Relaxed structures: Im-3m Fe(110) on R-3 CaMgC2O6(10-11)

9 cells of Fe(110) on 2 of CaMgC2O6(10-11), with [1-13] along [1-210]; the film is strained by +2.6% and −1.9% in the plane and −0.4% along its normal. The learned potential PET-MAD placed the film on the substrate, for up to three pairs of terminations. DFT then relaxed up to 6 Å on each side of the interface, with the rest of the substrate held and the rest of the film rigid, and the same atoms of each slab alone.

The interface (20 C, 10 Ca, 54 Fe, 10 Mg and 60 O atoms), relaxed in r2SCAN+rVV10:
154
Lattice="4.7992 0 0 0 10.8837 0 0 0 46.08" pbc="T T F"
O 4.601 6.49 7.016
Ca 2.394 5.695 7.335
O 1.514 3.619 7.401
O 3.517 2.691 7.805
C 0.131 7.304 7.945
O 1.379 7.641 8.03
C 2.294 2.821 8.077
O 4.086 7.708 8.829
Mg 0.091 3.424 9.05
O 1.741 2.249 9.098
O 0.888 10.18 9.149
Mg 2.429 8.933 9.186
O 3.446 4.984 9.257
O 1.296 5.102 9.803
O 3.596 10.374 9.894
C 0.078 10.407 10.083
C 2.531 5.1 10.153
O 4.251 2.74 10.894
O 1.898 8.053 10.93
Ca 2.422 1.189 11.019
Ca 4.796 6.663 11.046
O 0.504 10.729 11.27
O 2.881 5.322 11.351
C 4.783 2.986 12.038
C 2.4 8.382 12.07
O 1.261 2.995 12.166
O 3.675 8.405 12.202
O 3.17 0.282 13.123
O 4.029 3.195 13.062
Mg 2.4 4.459 13.092
O 0.77 5.724 13.123
O 1.63 8.637 13.062
Mg 0 9.901 13.092
O 1.119 0.507 13.978
O 3.518 5.949 13.978
C 2.4 0.529 14.127
C 0 5.97 14.127
O 1.889 3.688 14.936
O 4.288 9.13 14.936
Ca 0 2.268 15.102
Ca 2.4 7.709 15.102
O 2.91 0.847 15.268
O 0.511 6.289 15.268
C 2.4 4.006 16.077
C 0 9.448 16.077
O 3.68 4.028 16.226
O 1.281 9.47 16.226
Mg 2.4 0.076 17.112
O 0.77 1.34 17.142
O 1.63 4.253 17.082
Mg 0 5.518 17.112
O 3.17 6.782 17.142
O 4.029 9.695 17.082
O 3.518 1.565 17.997
O 1.119 7.007 17.997
C 0 1.587 18.147
C 2.4 7.029 18.147
O 4.288 4.746 18.956
O 1.889 10.188 18.956
Ca 2.4 3.326 19.121
Ca 0 8.767 19.121
O 0.511 1.905 19.287
O 2.91 7.347 19.287
C 0 5.064 20.096
C 2.4 10.506 20.096
O 1.281 5.086 20.245
O 3.68 10.528 20.245
Mg 0 1.134 21.131
O 4.029 5.311 21.101
Mg 2.4 6.576 21.131
O 1.63 10.753 21.101
O 3.17 2.398 21.161
O 0.77 7.84 21.161
O 1.132 2.658 22.045
O 3.536 8.027 22.048
C 2.41 2.654 22.164
C 0.013 8.06 22.179
O 1.837 5.748 22.886
O 4.375 0.272 22.962
Ca 2.417 9.839 23.088
O 2.937 2.95 23.303
Ca 4.78 4.356 23.334
O 0.528 8.353 23.323
C 0.069 0.601 24.12
C 2.186 6.049 24.07
O 1.357 0.651 24.247
O 3.429 6.063 24.416
O 1.28 6.205 24.973
O 4.116 0.835 25.101
Mg 2.553 2.003 25.092
O 2.932 8.843 25.071
Mg 4.649 7.713 25.167
O 1.172 3.394 25.5
O 3.81 3.444 25.848
C 2.41 8.369 26.143
C 0.175 3.088 26.269
O 1.195 8.57 26.465
Ca 2.565 5.201 26.658
O 3.201 7.59 26.83
O 0.363 2.497 27.383
Fe 0.878 8.719 28.812
Fe 3.963 1.456 28.982
Fe 1.878 2.712 29.027
Fe 2.947 7.426 28.963
Fe 1.372 0.238 29.074
Fe 4.487 3.908 29.113
Fe 0.326 6.247 29.138
Fe 3.49 9.927 29.107
Fe 2.407 5.073 29.331
Fe 2.699 0.83 31.035
Fe 0.549 2.026 31.02
Fe 4.304 8.103 30.98
Fe 2.152 9.284 31.007
Fe 0.037 10.504 31.023
Fe 3.207 3.241 31.094
Fe 1.047 4.439 31.142
Fe 3.778 5.698 31.138
Fe 1.632 6.902 31.076
Fe 1.363 0.202 33.046
Fe 0.83 8.687 33.041
Fe 3.497 9.888 33.035
Fe 4.029 1.41 33.053
Fe 1.885 2.613 33.07
Fe 4.546 3.83 33.094
Fe 2.422 5.052 33.102
Fe 0.305 6.277 33.088
Fe 2.97 7.487 33.059
Fe 2.698 0.805 35.061
Fe 0.565 2.014 35.061
Fe 3.231 3.223 35.061
Fe 1.098 4.433 35.061
Fe 3.765 5.642 35.061
Fe 1.632 6.851 35.061
Fe 4.298 8.06 35.061
Fe 2.165 9.27 35.061
Fe 0.032 10.479 35.061
Fe 1.365 0.2 37.072
Fe 4.031 1.409 37.072
Fe 1.898 2.619 37.072
Fe 4.564 3.828 37.072
Fe 2.432 5.037 37.072
Fe 0.298 6.246 37.072
Fe 2.965 7.456 37.072
Fe 0.832 8.665 37.072
Fe 3.498 9.874 37.072
Fe 2.698 0.805 39.082
Fe 0.565 2.014 39.082
Fe 3.231 3.223 39.082
Fe 1.098 4.433 39.082
Fe 3.765 5.642 39.082
Fe 1.632 6.851 39.082
Fe 4.298 8.06 39.082
Fe 2.165 9.27 39.082
Fe 0.032 10.479 39.082

The slab of R-3 CaMgC2O6(10-11) alone (20 C, 10 Ca, 10 Mg and 60 O atoms), relaxed in r2SCAN+rVV10:
100
Lattice="4.7992 0 0 0 10.8837 0 0 0 33.6" pbc="T T F"
O 4.601 6.49 6.704
Ca 2.394 5.695 7.023
O 1.514 3.619 7.09
O 3.517 2.691 7.493
C 0.131 7.304 7.633
O 1.379 7.641 7.718
C 2.294 2.821 7.765
O 4.086 7.708 8.517
Mg 0.091 3.424 8.738
O 1.741 2.249 8.786
O 0.888 10.18 8.837
O 3.446 4.984 8.945
Mg 2.429 8.933 8.874
O 1.296 5.102 9.491
O 3.596 10.374 9.582
C 2.531 5.1 9.841
C 0.078 10.407 9.771
O 4.251 2.74 10.582
O 1.898 8.053 10.618
Ca 2.422 1.189 10.707
Ca 4.796 6.663 10.735
O 2.881 5.322 11.039
O 0.504 10.729 10.959
C 4.783 2.986 11.726
C 2.4 8.382 11.758
O 1.261 2.995 11.854
O 3.675 8.405 11.89
O 3.17 0.282 12.811
O 4.029 3.195 12.751
Mg 2.4 4.459 12.781
O 0.77 5.724 12.811
O 1.63 8.637 12.751
Mg 0 9.901 12.781
O 1.119 0.507 13.666
O 3.518 5.949 13.666
C 2.4 0.529 13.816
C 0 5.97 13.816
O 1.889 3.688 14.624
O 4.288 9.13 14.624
Ca 0 2.268 14.79
Ca 2.4 7.709 14.79
O 2.91 0.847 14.956
O 0.511 6.289 14.956
C 2.4 4.006 15.765
C 0 9.448 15.765
O 3.68 4.028 15.914
O 1.281 9.47 15.914
Mg 2.4 0.076 16.8
O 0.77 1.34 16.83
O 1.63 4.253 16.77
Mg 0 5.518 16.8
O 3.17 6.782 16.83
O 4.029 9.695 16.77
O 3.518 1.565 17.686
O 1.119 7.007 17.686
C 0 1.587 17.835
C 2.4 7.029 17.835
O 4.288 4.746 18.644
O 1.889 10.188 18.644
Ca 2.4 3.326 18.81
Ca 0 8.767 18.81
O 0.511 1.905 18.975
O 2.91 7.347 18.975
C 0 5.064 19.784
C 2.4 10.506 19.784
O 1.281 5.086 19.934
O 3.68 10.528 19.934
Mg 0 1.134 20.819
O 3.17 2.398 20.849
O 4.029 5.311 20.789
Mg 2.4 6.576 20.819
O 0.77 7.84 20.849
O 1.63 10.753 20.789
O 1.122 2.633 21.702
C 2.397 2.655 21.838
O 3.539 8.04 21.754
C 0.018 8.047 21.877
O 4.293 0.303 22.647
O 1.912 5.71 22.56
Ca 0.004 4.368 22.855
Ca 2.373 9.843 22.881
O 2.897 2.989 22.982
O 0.555 8.29 23.023
C 4.718 0.628 23.834
C 2.273 5.932 23.761
O 1.201 0.652 24.025
O 3.516 5.93 24.098
Mg 2.356 2.109 24.726
O 1.367 6.052 24.663
O 3.908 0.87 24.765
O 3.057 8.793 24.807
Mg 4.71 7.599 24.868
O 0.702 3.331 25.065
C 2.507 8.216 25.828
O 3.405 3.413 25.863
C 4.657 3.745 25.945
O 1.284 8.342 26.11
O 3.293 7.415 26.494
Ca 2.409 5.349 26.596
O 0.19 4.567 26.869

The strained slab of Im-3m Fe(110) alone (54 Fe atoms), relaxed in r2SCAN+rVV10:
54
Lattice="4.7992 0 0 0 10.8837 0 0 0 24" pbc="T T F"
Fe 4.132 1.052 6.998
Fe 1.999 2.262 6.998
Fe 4.665 3.471 6.998
Fe 2.533 4.68 6.998
Fe 0.4 5.889 6.998
Fe 3.066 7.099 6.998
Fe 0.933 8.308 6.998
Fe 3.599 9.517 6.998
Fe 1.466 10.727 6.998
Fe 2.799 0.448 8.984
Fe 0.666 1.657 8.984
Fe 3.332 2.866 8.984
Fe 1.199 4.075 8.984
Fe 3.866 5.285 8.984
Fe 1.733 6.494 8.984
Fe 4.399 7.703 8.984
Fe 2.266 8.913 8.984
Fe 0.133 10.122 8.984
Fe 4.132 1.052 10.997
Fe 1.999 2.262 10.997
Fe 4.665 3.471 10.997
Fe 2.533 4.68 10.997
Fe 0.4 5.889 10.997
Fe 3.066 7.099 10.997
Fe 0.933 8.308 10.997
Fe 3.599 9.517 10.997
Fe 1.466 10.727 10.997
Fe 2.799 0.448 13.005
Fe 0.666 1.657 13.005
Fe 3.332 2.866 13.005
Fe 1.199 4.076 13.005
Fe 3.866 5.285 13.005
Fe 1.733 6.494 13.005
Fe 4.399 7.704 13.005
Fe 2.266 8.913 13.005
Fe 0.133 10.122 13.005
Fe 4.132 1.052 15.016
Fe 1.999 2.262 15.016
Fe 4.665 3.471 15.016
Fe 2.533 4.68 15.016
Fe 0.4 5.889 15.016
Fe 3.066 7.099 15.016
Fe 0.933 8.308 15.016
Fe 3.599 9.517 15.016
Fe 1.466 10.727 15.016
Fe 2.799 0.448 17.026
Fe 0.666 1.657 17.026
Fe 3.332 2.866 17.026
Fe 1.199 4.076 17.026
Fe 3.866 5.285 17.026
Fe 1.733 6.494 17.026
Fe 4.399 7.704 17.026
Fe 2.266 8.913 17.026
Fe 0.133 10.122 17.026
